Relaxed structures from a DFT study of the reaction C5H5* → C5H4* + H* (ligand's decomposition on a metal; following CpH → C5H5* + H) on bare Mo(110)

They can include metastable forms and reference structures, such as a clean host or a free molecule. Learned potentials proposed many of the starting structures, and made any amorphous part.

A slab (C5H5Mo64), relaxed in r2SCAN+rVV10 with the first 32 atoms held:
74
Lattice="10.8912 0 0 -3.6304 10.2683 0 0 0 22.5" pbc="T T F"
Mo 0.908 1.284 6
Mo 3.63 1.284 6
Mo 6.353 1.284 6
Mo 9.076 1.284 6
Mo 0 3.851 6
Mo 2.723 3.851 6
Mo 5.446 3.851 6
Mo 8.168 3.851 6
Mo -0.908 6.418 6
Mo 1.815 6.418 6
Mo 4.538 6.418 6
Mo 7.261 6.418 6
Mo -1.815 8.985 6
Mo 0.908 8.985 6
Mo 3.63 8.985 6
Mo 6.353 8.985 6
Mo 0 0 8.223
Mo 2.723 0 8.223
Mo 5.446 0 8.223
Mo 8.168 0 8.223
Mo -0.908 2.567 8.223
Mo 1.815 2.567 8.223
Mo 4.538 2.567 8.223
Mo 7.261 2.567 8.223
Mo -1.815 5.134 8.223
Mo 0.908 5.134 8.223
Mo 3.63 5.134 8.223
Mo 6.353 5.134 8.223
Mo -2.723 7.701 8.223
Mo 0 7.701 8.223
Mo 2.723 7.701 8.223
Mo 5.446 7.701 8.223
Mo 3.616 1.263 10.423
Mo 6.352 1.277 10.447
Mo 2.717 3.847 10.447
Mo 5.437 3.839 10.442
Mo 0 3.851 10.435
Mo 7.268 6.429 10.444
Mo 3.631 8.985 10.435
Mo 0.903 1.287 10.46
Mo 9.06 1.297 10.461
Mo 8.159 3.859 10.463
Mo -0.9 6.414 10.462
Mo 1.833 6.407 10.461
Mo 4.549 6.411 10.463
Mo -1.817 8.982 10.462
Mo 0.912 8.981 10.46
Mo 6.347 8.991 10.461
Mo 0.005 -0.001 12.593
Mo 2.73 0.009 12.574
Mo 8.154 0.017 12.587
Mo -0.902 2.579 12.58
Mo 1.782 2.579 12.567
Mo 4.548 2.581 12.59
Mo -1.761 5.14 12.561
Mo 0.929 5.125 12.588
Mo -2.707 7.724 12.577
Mo -0.002 7.705 12.594
Mo 2.731 7.711 12.58
Mo 5.434 7.755 12.561
Mo 1.836 10.241 12.567
Mo 7.217 2.568 12.696
Mo 3.646 5.093 12.696
Mo 6.384 5.178 12.681
C 5.651 2.842 14.634
C 4.426 3.708 14.634
C 6.805 3.758 14.742
C 4.905 5.101 14.742
C 6.332 5.104 14.923
H 7.764 3.448 15.146
H 4.292 5.902 15.145
H 5.638 1.932 15.224
H 3.573 3.391 15.224
H 6.893 5.899 15.392

A slab (C5H5Mo64), relaxed in r2SCAN+rVV10 with the first 32 atoms held:
74
Lattice="10.8912 0 0 -3.6304 10.2683 0 0 0 22.5" pbc="T T F"
Mo 0.908 1.284 6
Mo 3.63 1.284 6
Mo 6.353 1.284 6
Mo 9.076 1.284 6
Mo 0 3.851 6
Mo 2.723 3.851 6
Mo 5.446 3.851 6
Mo 8.168 3.851 6
Mo -0.908 6.418 6
Mo 1.815 6.418 6
Mo 4.538 6.418 6
Mo 7.261 6.418 6
Mo -1.815 8.985 6
Mo 0.908 8.985 6
Mo 3.63 8.985 6
Mo 6.353 8.985 6
Mo 0 0 8.223
Mo 2.723 0 8.223
Mo 5.446 0 8.223
Mo 8.168 0 8.223
Mo -0.908 2.567 8.223
Mo 1.815 2.567 8.223
Mo 4.538 2.567 8.223
Mo 7.261 2.567 8.223
Mo -1.815 5.134 8.223
Mo 0.908 5.134 8.223
Mo 3.63 5.134 8.223
Mo 6.353 5.134 8.223
Mo -2.723 7.701 8.223
Mo 0 7.701 8.223
Mo 2.723 7.701 8.223
Mo 5.446 7.701 8.223
Mo 0.889 1.258 10.416
Mo 8.168 3.85 10.447
Mo 4.556 6.444 10.417
Mo 0.908 8.986 10.447
Mo 3.623 1.277 10.45
Mo 6.329 1.301 10.474
Mo 9.068 1.287 10.453
Mo 2.73 3.846 10.454
Mo 0.001 3.853 10.454
Mo 5.449 3.859 10.45
Mo -0.885 6.402 10.476
Mo 1.813 6.416 10.455
Mo 7.272 6.411 10.468
Mo -1.805 8.976 10.469
Mo 3.624 8.991 10.453
Mo 6.354 8.984 10.46
Mo 8.168 0 12.59
Mo 1.786 2.554 12.555
Mo 7.262 2.572 12.592
Mo 9.95 2.573 12.572
Mo -1.786 5.118 12.594
Mo 6.381 5.119 12.588
Mo 3.632 5.165 12.556
Mo -2.724 7.702 12.597
Mo 0.025 7.679 12.594
Mo 2.707 7.731 12.573
Mo 5.449 7.706 12.562
Mo -0.884 10.248 12.589
Mo 1.811 10.265 12.592
Mo 7.256 10.263 12.562
Mo 0.975 5.087 12.748
Mo 4.526 2.577 12.796
C 1.799 3.592 14.639
C 2.657 4.804 14.639
C 2.719 2.423 14.707
C 4.065 4.327 14.707
C 4.08 2.888 14.918
H 2.385 1.491 15.152
H 0.895 3.562 15.238
H 4.832 4.953 15.152
H 2.383 5.666 15.24
H 4.784 2.39 15.573

A slab (C5H5Mo64), relaxed in r2SCAN+rVV10 with the first 32 atoms held:
74
Lattice="10.8912 0 0 -3.6304 10.2683 0 0 0 22.5" pbc="T T F"
Mo 0.908 1.284 6
Mo 3.63 1.284 6
Mo 6.353 1.284 6
Mo 9.076 1.284 6
Mo 0 3.851 6
Mo 2.723 3.851 6
Mo 5.446 3.851 6
Mo 8.168 3.851 6
Mo -0.908 6.418 6
Mo 1.815 6.418 6
Mo 4.538 6.418 6
Mo 7.261 6.418 6
Mo -1.815 8.985 6
Mo 0.908 8.985 6
Mo 3.63 8.985 6
Mo 6.353 8.985 6
Mo 0 0 8.223
Mo 2.723 0 8.223
Mo 5.446 0 8.223
Mo 8.168 0 8.223
Mo -0.908 2.567 8.223
Mo 1.815 2.567 8.223
Mo 4.538 2.567 8.223
Mo 7.261 2.567 8.223
Mo -1.815 5.134 8.223
Mo 0.908 5.134 8.223
Mo 3.63 5.134 8.223
Mo 6.353 5.134 8.223
Mo -2.723 7.701 8.223
Mo 0 7.701 8.223
Mo 2.723 7.701 8.223
Mo 5.446 7.701 8.223
Mo 3.635 1.258 10.449
Mo 5.464 3.866 10.427
Mo 1.821 6.415 10.443
Mo 4.533 6.419 10.448
Mo -1.831 8.978 10.442
Mo 0.893 8.972 10.433
Mo 0.91 1.28 10.456
Mo 6.35 1.292 10.471
Mo 9.081 1.282 10.456
Mo 0.005 3.847 10.453
Mo 2.727 3.838 10.454
Mo 8.181 3.841 10.465
Mo -0.907 6.409 10.465
Mo 7.267 6.421 10.463
Mo 3.613 8.997 10.465
Mo 6.352 8.986 10.451
Mo 2.76 0.031 12.628
Mo 7.266 2.538 12.616
Mo -0.885 2.561 12.595
Mo 1.798 2.562 12.619
Mo 4.563 2.641 12.628
Mo 0.927 5.119 12.589
Mo 9.074 5.114 12.593
Mo 3.622 5.153 12.584
Mo 6.366 5.164 12.555
Mo -2.707 7.726 12.582
Mo 0.016 7.663 12.562
Mo 2.722 7.693 12.589
Mo 5.449 7.701 12.59
Mo 4.579 10.247 12.588
Mo -3.621 10.264 12.589
Mo 1.809 10.193 12.754
C 3.299 1.645 14.528
C 3.906 0.258 14.633
C 5.627 1.87 14.701
C 5.356 0.432 14.846
C 4.383 2.605 14.779
H 2.326 1.85 14.99
H 6.567 2.3 15.061
H -0.23 9.742 15.19
H 4.252 3.535 15.315
H 2.288 10.08 15.533

A slab (C5H5Mo64), relaxed in r2SCAN+rVV10 with the first 32 atoms held:
74
Lattice="10.8912 0 0 -3.6304 10.2683 0 0 0 22.5" pbc="T T F"
Mo 0.908 1.284 6
Mo 3.63 1.284 6
Mo 6.353 1.284 6
Mo 9.076 1.284 6
Mo 0 3.851 6
Mo 2.723 3.851 6
Mo 5.446 3.851 6
Mo 8.168 3.851 6
Mo -0.908 6.418 6
Mo 1.815 6.418 6
Mo 4.538 6.418 6
Mo 7.261 6.418 6
Mo -1.815 8.985 6
Mo 0.908 8.985 6
Mo 3.63 8.985 6
Mo 6.353 8.985 6
Mo 0 0 8.223
Mo 2.723 0 8.223
Mo 5.446 0 8.223
Mo 8.168 0 8.223
Mo -0.908 2.567 8.223
Mo 1.815 2.567 8.223
Mo 4.538 2.567 8.223
Mo 7.261 2.567 8.223
Mo -1.815 5.134 8.223
Mo 0.908 5.134 8.223
Mo 3.63 5.134 8.223
Mo 6.353 5.134 8.223
Mo -2.723 7.701 8.223
Mo 0 7.701 8.223
Mo 2.723 7.701 8.223
Mo 5.446 7.701 8.223
Mo 3.623 1.273 10.443
Mo 0 3.85 10.435
Mo 5.454 3.862 10.442
Mo 8.174 3.853 10.447
Mo 4.539 6.424 10.447
Mo 7.275 6.438 10.423
Mo 3.63 8.985 10.436
Mo 0.899 1.287 10.461
Mo 6.341 1.29 10.463
Mo 9.058 1.294 10.461
Mo 2.732 3.841 10.464
Mo -0.903 6.414 10.46
Mo 1.831 6.404 10.462
Mo -1.813 8.988 10.463
Mo 0.913 8.978 10.461
Mo 6.348 8.988 10.46
Mo 1.761 2.561 12.56
Mo 9.961 2.577 12.587
Mo -1.783 5.123 12.568
Mo 0.901 5.123 12.58
Mo 6.343 5.119 12.591
Mo -0.004 7.702 12.593
Mo 2.738 7.684 12.587
Mo 5.424 7.728 12.568
Mo 8.16 7.69 12.573
Mo -0.923 10.245 12.577
Mo 1.826 10.215 12.561
Mo -3.628 10.263 12.593
Mo 4.529 10.259 12.58
Mo 4.508 2.523 12.681
Mo 7.245 2.608 12.697
Mo 3.675 5.133 12.698
C 6.463 3.992 14.634
C 5.238 4.857 14.636
C 5.986 2.598 14.741
C 4.085 3.94 14.741
C 4.559 2.593 14.922
H 6.6 1.797 15.145
H 3.126 4.249 15.147
H 7.317 4.309 15.224
H 5.251 5.766 15.229
H 3.999 1.799 15.392

A slab (C5H5Mo64), relaxed in r2SCAN+rVV10 with the first 32 atoms held:
74
Lattice="10.8912 0 0 -3.6304 10.2683 0 0 0 22.5" pbc="T T F"
Mo 0.908 1.284 6
Mo 3.63 1.284 6
Mo 6.353 1.284 6
Mo 9.076 1.284 6
Mo 0 3.851 6
Mo 2.723 3.851 6
Mo 5.446 3.851 6
Mo 8.168 3.851 6
Mo -0.908 6.418 6
Mo 1.815 6.418 6
Mo 4.538 6.418 6
Mo 7.261 6.418 6
Mo -1.815 8.985 6
Mo 0.908 8.985 6
Mo 3.63 8.985 6
Mo 6.353 8.985 6
Mo 0 0 8.223
Mo 2.723 0 8.223
Mo 5.446 0 8.223
Mo 8.168 0 8.223
Mo -0.908 2.567 8.223
Mo 1.815 2.567 8.223
Mo 4.538 2.567 8.223
Mo 7.261 2.567 8.223
Mo -1.815 5.134 8.223
Mo 0.908 5.134 8.223
Mo 3.63 5.134 8.223
Mo 6.353 5.134 8.223
Mo -2.723 7.701 8.223
Mo 0 7.701 8.223
Mo 2.723 7.701 8.223
Mo 5.446 7.701 8.223
Mo 3.628 1.275 10.444
Mo 9.07 1.295 10.445
Mo 0.005 3.846 10.447
Mo 1.8 6.417 10.43
Mo 7.27 6.429 10.438
Mo 3.632 8.982 10.44
Mo 0.903 1.288 10.462
Mo 6.347 1.292 10.462
Mo 2.743 3.835 10.471
Mo 5.454 3.861 10.458
Mo 8.173 3.86 10.456
Mo -0.91 6.417 10.457
Mo 4.537 6.424 10.459
Mo -1.814 8.983 10.463
Mo 0.913 8.979 10.457
Mo 6.355 8.986 10.46
Mo 0.023 0.002 12.587
Mo 1.795 2.592 12.597
Mo 9.967 2.574 12.587
Mo -1.797 5.131 12.567
Mo 0.917 5.146 12.576
Mo 3.617 5.222 12.62
Mo 0.006 7.697 12.591
Mo 2.725 7.71 12.615
Mo 5.485 7.692 12.588
Mo 8.147 7.678 12.586
Mo -0.935 10.237 12.567
Mo 1.798 10.229 12.562
Mo 4.527 10.255 12.591
Mo 4.522 2.461 12.73
Mo 7.309 2.571 12.676
Mo 6.301 5.093 12.651
H 4.176 8.604 13.699
C 4.784 4.234 14.18
C 6.231 3.782 14.481
C 6.044 2.333 14.724
C 3.902 3.226 14.771
C 4.668 2.055 15.028
H 6.831 1.689 15.116
H 2.877 3.382 15.091
H 6.837 4.331 15.211
H 4.315 1.145 15.495

A slab (C5H5Mo64), relaxed in r2SCAN+rVV10 with the first 32 atoms held:
74
Lattice="10.8912 0 0 -3.6304 10.2683 0 0 0 22.5" pbc="T T F"
Mo 0.908 1.284 6
Mo 3.63 1.284 6
Mo 6.353 1.284 6
Mo 9.076 1.284 6
Mo 0 3.851 6
Mo 2.723 3.851 6
Mo 5.446 3.851 6
Mo 8.168 3.851 6
Mo -0.908 6.418 6
Mo 1.815 6.418 6
Mo 4.538 6.418 6
Mo 7.261 6.418 6
Mo -1.815 8.985 6
Mo 0.908 8.985 6
Mo 3.63 8.985 6
Mo 6.353 8.985 6
Mo 0 0 8.223
Mo 2.723 0 8.223
Mo 5.446 0 8.223
Mo 8.168 0 8.223
Mo -0.908 2.567 8.223
Mo 1.815 2.567 8.223
Mo 4.538 2.567 8.223
Mo 7.261 2.567 8.223
Mo -1.815 5.134 8.223
Mo 0.908 5.134 8.223
Mo 3.63 5.134 8.223
Mo 6.353 5.134 8.223
Mo -2.723 7.701 8.223
Mo 0 7.701 8.223
Mo 2.723 7.701 8.223
Mo 5.446 7.701 8.223
Mo 3.626 1.273 10.442
Mo 9.071 1.288 10.447
Mo 0.007 3.846 10.444
Mo 1.807 6.418 10.433
Mo 7.269 6.433 10.445
Mo 3.631 8.983 10.433
Mo 0.904 1.288 10.46
Mo 6.345 1.288 10.465
Mo 2.745 3.834 10.47
Mo 5.456 3.86 10.456
Mo 8.175 3.857 10.457
Mo -0.908 6.417 10.456
Mo 4.533 6.427 10.457
Mo -1.806 8.984 10.459
Mo 0.917 8.978 10.456
Mo 6.351 8.986 10.457
Mo 0.003 0.016 12.586
Mo 1.801 2.588 12.599
Mo 9.977 2.57 12.597
Mo -1.777 5.108 12.564
Mo 0.921 5.13 12.581
Mo 3.614 5.226 12.628
Mo -0.004 7.684 12.594
Mo 2.726 7.701 12.59
Mo 5.449 7.728 12.59
Mo 8.162 7.66 12.608
Mo -0.932 10.216 12.554
Mo 1.838 10.206 12.57
Mo 4.555 10.249 12.569
Mo 4.525 2.456 12.714
Mo 7.317 2.586 12.679
Mo 6.297 5.069 12.67
H 6.738 6.821 13.7
C 4.747 4.191 14.183
C 6.204 3.765 14.496
C 6.04 2.307 14.712
C 3.88 3.16 14.757
C 4.667 1.998 15.002
H 6.834 1.675 15.108
H 2.851 3.295 15.076
H 6.785 4.309 15.249
H 4.33 1.078 15.461

A slab (C5H5Mo64), relaxed in r2SCAN+rVV10 with the first 32 atoms held:
74
Lattice="10.8912 0 0 -3.6304 10.2683 0 0 0 22.5" pbc="T T F"
Mo 0.908 1.284 6
Mo 3.63 1.284 6
Mo 6.353 1.284 6
Mo 9.076 1.284 6
Mo 0 3.851 6
Mo 2.723 3.851 6
Mo 5.446 3.851 6
Mo 8.168 3.851 6
Mo -0.908 6.418 6
Mo 1.815 6.418 6
Mo 4.538 6.418 6
Mo 7.261 6.418 6
Mo -1.815 8.985 6
Mo 0.908 8.985 6
Mo 3.63 8.985 6
Mo 6.353 8.985 6
Mo 0 0 8.223
Mo 2.723 0 8.223
Mo 5.446 0 8.223
Mo 8.168 0 8.223
Mo -0.908 2.567 8.223
Mo 1.815 2.567 8.223
Mo 4.538 2.567 8.223
Mo 7.261 2.567 8.223
Mo -1.815 5.134 8.223
Mo 0.908 5.134 8.223
Mo 3.63 5.134 8.223
Mo 6.353 5.134 8.223
Mo -2.723 7.701 8.223
Mo 0 7.701 8.223
Mo 2.723 7.701 8.223
Mo 5.446 7.701 8.223
Mo 3.627 1.274 10.442
Mo 9.073 1.288 10.449
Mo 0.007 3.847 10.446
Mo 1.807 6.422 10.437
Mo 7.267 6.432 10.443
Mo 3.632 8.983 10.438
Mo 0.904 1.289 10.462
Mo 6.343 1.286 10.462
Mo 2.747 3.831 10.468
Mo 5.454 3.861 10.458
Mo 8.176 3.857 10.453
Mo -0.912 6.42 10.457
Mo 4.537 6.42 10.459
Mo -1.814 8.984 10.465
Mo 0.911 8.983 10.452
Mo 6.361 8.988 10.451
Mo 0.012 0.003 12.584
Mo 1.808 2.595 12.596
Mo 9.976 2.581 12.594
Mo -1.797 5.127 12.569
Mo 0.916 5.14 12.574
Mo 6.331 5.07 12.647
Mo 0 7.69 12.589
Mo 2.703 7.714 12.599
Mo 5.469 7.693 12.592
Mo 8.137 7.671 12.591
Mo -0.932 10.232 12.559
Mo 1.843 10.21 12.573
Mo 4.546 10.252 12.559
Mo 4.519 2.461 12.724
Mo 7.318 2.575 12.672
Mo 3.64 5.208 12.666
H 3.974 6.897 13.741
C 4.763 4.171 14.198
C 6.222 3.748 14.48
C 6.063 2.291 14.705
C 3.903 3.142 14.786
C 4.693 1.98 15.012
H 6.863 1.66 15.093
H 2.879 3.275 15.116
H 6.822 4.298 15.214
H 4.365 1.057 15.472

A slab (C5H5Mo64), relaxed in r2SCAN+rVV10 with the first 32 atoms held:
74
Lattice="10.8912 0 0 -3.6304 10.2683 0 0 0 22.5" pbc="T T F"
Mo 0.908 1.284 6
Mo 3.63 1.284 6
Mo 6.353 1.284 6
Mo 9.076 1.284 6
Mo 0 3.851 6
Mo 2.723 3.851 6
Mo 5.446 3.851 6
Mo 8.168 3.851 6
Mo -0.908 6.418 6
Mo 1.815 6.418 6
Mo 4.538 6.418 6
Mo 7.261 6.418 6
Mo -1.815 8.985 6
Mo 0.908 8.985 6
Mo 3.63 8.985 6
Mo 6.353 8.985 6
Mo 0 0 8.223
Mo 2.723 0 8.223
Mo 5.446 0 8.223
Mo 8.168 0 8.223
Mo -0.908 2.567 8.223
Mo 1.815 2.567 8.223
Mo 4.538 2.567 8.223
Mo 7.261 2.567 8.223
Mo -1.815 5.134 8.223
Mo 0.908 5.134 8.223
Mo 3.63 5.134 8.223
Mo 6.353 5.134 8.223
Mo -2.723 7.701 8.223
Mo 0 7.701 8.223
Mo 2.723 7.701 8.223
Mo 5.446 7.701 8.223
Mo 0.911 1.282 10.45
Mo 3.608 1.253 10.41
Mo 9.082 1.28 10.435
Mo 0.004 3.853 10.443
Mo 1.814 6.422 10.435
Mo 3.633 8.99 10.438
Mo 6.344 1.286 10.466
Mo 2.731 3.844 10.462
Mo 5.444 3.849 10.465
Mo 8.148 3.874 10.471
Mo -0.898 6.42 10.457
Mo 4.563 6.404 10.473
Mo 7.26 6.416 10.459
Mo -1.83 8.97 10.459
Mo 0.906 8.988 10.452
Mo 6.349 8.991 10.455
Mo 0.012 0.028 12.594
Mo 2.709 0.015 12.599
Mo 5.46 0.016 12.59
Mo 8.175 0 12.597
Mo 7.382 2.533 12.574
Mo -0.89 2.578 12.58
Mo 1.821 2.593 12.581
Mo 0.913 5.147 12.596
Mo -1.774 5.154 12.577
Mo 3.574 5.228 12.584
Mo -2.724 7.706 12.569
Mo 0.023 7.71 12.586
Mo 2.717 7.731 12.571
Mo 5.451 7.76 12.571
Mo 4.472 2.556 12.695
Mo 6.37 5.166 12.928
H 4.172 0.863 13.727
C 5.19 3.75 14.357
C 6.613 3.659 14.617
H 7.179 2.704 14.701
C 4.857 5.105 14.713
H 3.837 5.521 14.793
C 7.12 4.913 15.102
C 6.021 5.818 15.149
H 8.12 5.097 15.47
H 6.039 6.826 15.538
